Relaxed surfaces of W3B2 (Cmmm)

Miller indices refer to the conventional cell with roughly a = 3.1 Å, b = 11.7 Å, c = 3.2 Å. A slab's termination, or an adsorbate's site, needn't be the most stable one. Unless it was free, the lattice is the bulk crystal's, which may come from another functional.

A (010) slab (4 B and 6 W atoms), relaxed in RPBE:
10
Lattice="3.1233 0 0 0 3.1894 0 0 0 25.5277" pbc="T T F"
B 0 0 7.548
W 1.562 1.595 8.043
W 0 0 9.808
W 1.562 1.595 11.517
B 0 0 12.247
B 1.562 0 13.281
W 0 1.595 14.011
W 1.562 0 15.719
W 0 1.595 17.484
B 1.562 0 17.979

A (010) slab with N added as an adsorbate (16 B, 1 N and 24 W atoms), relaxed in RPBE with the first 28 atoms held:
41
Lattice="0 6.3789 0 -6.2466 -3.1894 0 0 0 25.5277" pbc="T T F"
B -3.123 0 6.298
B 0 0 6.298
B -3.123 3.189 6.298
B 0 3.189 6.298
W -4.685 -1.595 6.793
W -4.685 1.595 6.793
W -1.562 1.595 6.793
W -1.562 4.784 6.793
W -3.123 0 8.558
W 0 0 8.558
W -3.123 3.189 8.558
W 0 3.189 8.558
W -4.685 -1.595 10.267
W -4.685 1.595 10.267
W -1.562 1.595 10.267
W -1.562 4.784 10.267
B -3.123 0 10.997
B 0 0 10.997
B -3.123 3.189 10.997
B 0 3.189 10.997
B -4.685 0 12.031
B -1.562 0 12.031
B -4.685 3.189 12.031
B -1.562 3.189 12.031
W -3.123 -1.595 12.761
W -3.123 1.595 12.761
W 0 1.595 12.761
W 0 4.784 12.761
W -4.647 0 14.447
W -1.599 3.189 14.447
W -1.566 0 14.485
W -4.68 3.189 14.485
W 0 1.706 16.161
W 0 4.673 16.161
W -3.123 -1.595 16.27
W -3.123 1.595 16.27
B -4.655 0 16.741
B -1.592 3.189 16.741
B -1.409 0 16.845
B -4.838 3.189 16.845
N 0 0 17.49

A (010) slab with O added as an adsorbate (16 B, 1 O and 24 W atoms), relaxed in RPBE with the first 28 atoms held:
41
Lattice="0 6.3789 0 -6.2466 -3.1894 0 0 0 25.5277" pbc="T T F"
B -3.123 0 6.298
B 0 0 6.298
B -3.123 3.189 6.298
B 0 3.189 6.298
W -4.685 -1.595 6.793
W -4.685 1.595 6.793
W -1.562 1.595 6.793
W -1.562 4.784 6.793
W -3.123 0 8.558
W 0 0 8.558
W -3.123 3.189 8.558
W 0 3.189 8.558
W -4.685 -1.595 10.267
W -4.685 1.595 10.267
W -1.562 1.595 10.267
W -1.562 4.784 10.267
B -3.123 0 10.997
B 0 0 10.997
B -3.123 3.189 10.997
B 0 3.189 10.997
B -4.685 0 12.031
B -1.562 0 12.031
B -4.685 3.189 12.031
B -1.562 3.189 12.031
W -3.123 -1.595 12.761
W -3.123 1.595 12.761
W 0 1.595 12.761
W 0 4.784 12.761
W -4.685 -0.021 14.437
W -1.555 0.009 14.439
W -1.567 3.198 14.439
W -4.685 3.226 14.512
W -3.074 1.54 16.164
W -0.049 4.73 16.164
W -6.241 -1.598 16.296
W -3.129 4.78 16.294
B -4.685 0.04 16.675
B -1.549 -0.049 16.721
B -1.574 3.141 16.721
B -4.685 3.052 16.906
O -4.685 -2.324 17.84

A (010) slab with O added as an adsorbate (16 B, 1 O and 24 W atoms), relaxed in RPBE with the first 28 atoms held:
41
Lattice="0 6.3789 0 -6.2466 -3.1894 0 0 0 25.5277" pbc="T T F"
B -3.123 0 6.298
B 0 0 6.298
B -3.123 3.189 6.298
B 0 3.189 6.298
W -4.685 -1.595 6.793
W -4.685 1.595 6.793
W -1.562 1.595 6.793
W -1.562 4.784 6.793
W -3.123 0 8.558
W 0 0 8.558
W -3.123 3.189 8.558
W 0 3.189 8.558
W -4.685 -1.595 10.267
W -4.685 1.595 10.267
W -1.562 1.595 10.267
W -1.562 4.784 10.267
B -3.123 0 10.997
B 0 0 10.997
B -3.123 3.189 10.997
B 0 3.189 10.997
B -4.685 0 12.031
B -1.562 0 12.031
B -4.685 3.189 12.031
B -1.562 3.189 12.031
W -3.123 -1.595 12.761
W -3.123 1.595 12.761
W 0 1.595 12.761
W 0 4.784 12.761
W -4.685 0 14.424
W -1.574 0 14.433
W -1.55 3.189 14.433
W -4.685 3.189 14.561
W -3.086 -1.541 16.171
W -3.086 1.541 16.171
W -0.037 1.649 16.171
W -0.037 4.73 16.171
B -4.685 0 16.688
B -1.529 0 16.686
B -1.595 3.189 16.686
B -4.685 3.189 17.01
O -4.685 3.189 18.296
